Relaxed surfaces of CoFe3B8 (Pm)

Miller indices refer to the conventional cell with roughly a = 4.8 Å, b = 4.8 Å, c = 3.7 Å, beta = 90.0°. A slab's termination, or an adsorbate's site, needn't be the most stable one. Unless it was free, the lattice is the bulk crystal's, which may come from another functional.

A (100) slab (24 B, 3 Co and 9 Fe atoms, net moment 1.3 μB), relaxed in r2SCAN with the first 12 atoms held:
36
Lattice="3.7145 0 0 0 4.7769 0 0 0 27.7177" pbc="T T F"
B 3.317 0.863 11.882
B 3.317 3.914 11.882
Fe 1.401 0 12.533
Fe 2.318 2.388 12.752
B 0.391 1.524 13.423
B 0.391 3.253 13.423
B 2.253 0.869 14.259
B 2.253 3.908 14.259
Co 0.454 0 14.934
Fe 3.233 2.388 15.16
B 1.452 1.525 15.836
B 1.452 3.252 15.836
B 3.209 0.815 7.204
B 3.209 3.962 7.204
Fe 1.35 0 7.818
Fe 2.261 2.388 7.949
B 0.37 1.554 8.529
B 0.37 3.223 8.529
B 2.272 0.876 9.434
B 2.272 3.901 9.434
Co 0.462 0 10.172
Fe 3.238 2.388 10.366
B 1.459 1.529 11.009
B 1.459 3.248 11.009
B 3.335 0.866 16.721
B 3.335 3.911 16.721
Fe 1.418 0 17.319
Fe 2.321 2.388 17.524
B 0.409 1.529 18.256
B 0.409 3.248 18.256
B 2.254 0.846 19.128
B 2.254 3.931 19.128
Co 0.433 0 19.693
Fe 3.184 2.388 19.949
B 1.333 1.559 20.47
B 1.333 3.218 20.47

A (210) slab (40 B, 5 Co and 15 Fe atoms, net moment 1.1 μB), relaxed in r2SCAN with the first 24 atoms held:
60
Lattice="3.7145 0 0 -0.0026 10.697 0 0 0 23.8481" pbc="T T F"
B 2.253 3.197 10
B 3.314 8.563 10.023
Co 0.454 4.276 10.213
Fe 1.398 9.627 10.216
B 0.391 0.691 10.326
B 1.452 6.044 10.332
B 2.253 0.482 11.367
B 3.314 5.838 11.396
Fe 3.233 2.245 11.489
Fe 2.315 7.592 11.487
B 1.452 3.32 11.704
B 0.388 8.666 11.697
B 2.251 9.627 12.149
B 3.314 4.297 12.172
Co 0.454 0.01 12.361
Fe 1.398 5.36 12.365
B 1.452 1.778 12.481
B 0.388 7.122 12.475
B 3.314 1.572 13.544
B 2.251 6.913 13.516
Fe 2.315 3.326 13.635
Fe 3.23 8.676 13.638
B 0.388 4.4 13.846
B 1.449 9.75 13.853
Fe 3.22 0.068 7.342
Fe 2.329 5.429 7.323
B 3.257 3.719 7.385
B 2.3 9.071 7.39
B 1.329 1.266 7.503
B 0.468 6.608 7.478
B 3.31 2.062 7.727
B 2.273 7.402 7.693
B 0.485 5.008 7.958
B 1.356 10.365 8.019
Fe 1.4 3.185 8.089
Co 0.46 8.52 8.075
B 2.245 4.759 9.207
B 3.323 10.117 9.238
Fe 2.296 1.17 9.377
Fe 3.247 6.513 9.369
B 0.37 2.216 9.521
B 1.474 7.571 9.529
B 2.247 5.373 14.314
B 3.319 0.014 14.352
Fe 1.412 1.076 14.472
Co 0.441 6.401 14.452
B 0.396 2.852 14.598
B 1.419 8.199 14.627
Fe 3.246 4.433 15.777
Fe 2.274 9.783 15.831
B 2.33 2.61 15.877
B 0.386 0.22 16.11
B 1.465 5.565 16.123
B 2.356 1.005 16.362
B 1.387 3.91 16.424
B 3.127 6.375 16.416
B 0.43 9.262 16.421
Co 0.463 2.19 16.482
Fe 1.252 7.518 16.508
B 3.086 8.033 16.582

A (110) slab (32 B, 4 Co and 12 Fe atoms, net moment 2.7 μB), relaxed in r2SCAN with the first 22 atoms held:
48
Lattice="3.7145 0 0 -0.0026 6.7802 0 0 0 28.3165" pbc="T T F"
Fe 1.401 1.677 11.531
B 1.452 6.312 11.551
B 3.317 0.607 11.685
Fe 3.233 5.224 11.687
B 2.253 3.514 12.131
B 1.452 5.096 12.776
B 0.391 1.235 13.24
Co 0.454 3.381 13.223
Fe 2.318 0.15 13.38
B 2.253 2.29 13.364
B 3.314 5.238 13.85
B 0.391 0.017 14.466
B 1.452 2.947 14.941
Fe 1.398 5.092 14.921
Fe 3.233 1.859 15.077
B 3.314 4.022 15.075
B 2.253 0.148 15.521
B 1.452 1.73 16.166
Co 0.454 0.016 16.613
B 0.388 4.65 16.63
Fe 2.315 3.564 16.77
B 2.251 5.705 16.754
B 1.606 3.045 8.143
B 3.307 5.734 8.087
B 3.226 3.947 8.154
Fe 3.373 1.822 8.258
Fe 1.415 5.028 8.272
B 2.252 0.133 8.672
B 1.536 1.679 9.163
B 0.355 4.544 9.83
Co 0.475 6.758 9.818
B 2.225 5.666 10.005
Fe 2.297 3.506 10.055
B 3.312 1.814 10.414
B 0.377 3.352 11.045
B 3.332 1.897 17.262
B 0.397 3.44 17.875
Fe 1.416 1.731 18.252
B 1.468 6.35 18.306
B 3.348 0.683 18.49
Fe 3.22 5.282 18.47
B 2.236 3.601 19.163
B 1.431 5.122 19.619
Co 0.403 3.381 19.906
Fe 2.263 0.239 20.059
B 2.248 2.213 20.15
B 0.384 6.368 20.146
B 0.443 1.365 20.196

A (011) slab (32 B, 4 Co and 12 Fe atoms, net moment 2 μB), relaxed in r2SCAN with the first 18 atoms held:
48
Lattice="4.8117 0 0 0.002 6.0511 0 0 0 25.0315" pbc="T T F"
B 3.181 0.045 10.224
B 4.018 3.07 10.231
B 1.641 2.414 11.066
B 0.784 5.443 11.062
Co 4.693 1.209 11.21
Fe 2.511 4.231 11.214
Fe 0.107 3.668 11.938
Fe 2.29 0.629 11.956
B 3.181 2.451 12.095
B 4.018 5.47 12.097
B 0.782 1.8 12.935
B 1.641 4.822 12.939
B 4.016 0.79 13.163
B 3.181 3.816 13.156
B 1.639 0.134 13.998
B 0.782 3.163 13.994
Fe 2.509 1.951 14.147
Co 4.693 4.98 14.142
B 1.735 3.404 7.097
B 2.972 2.248 7.217
B 1.261 1.842 7.33
B 0.847 0.2 7.355
B 4.379 1.323 7.498
B 1.597 4.779 7.949
Co 4.732 3.239 8.239
Fe 2.485 0.552 8.347
Fe 2.312 2.964 9.074
B 3.144 4.765 9.099
Fe 0.083 5.909 9.081
B 3.969 1.648 9.26
B 0.78 4.096 9.937
B 1.637 1.039 10.028
Fe 0.098 1.377 14.835
Fe 2.298 4.391 14.864
B 3.153 0.163 15.049
B 4.027 3.175 15.032
B 1.604 2.563 15.897
B 0.823 5.632 15.87
B 3.184 1.549 16.082
B 4.023 4.577 16.074
Co 4.687 2.71 17
Fe 2.537 5.725 17.018
B 0.834 0.903 17.061
B 1.591 3.916 17.063
B 3.978 0.945 17.696
B 3.245 3.983 17.668
Fe 0.062 5.165 17.71
Fe 2.352 2.112 17.76
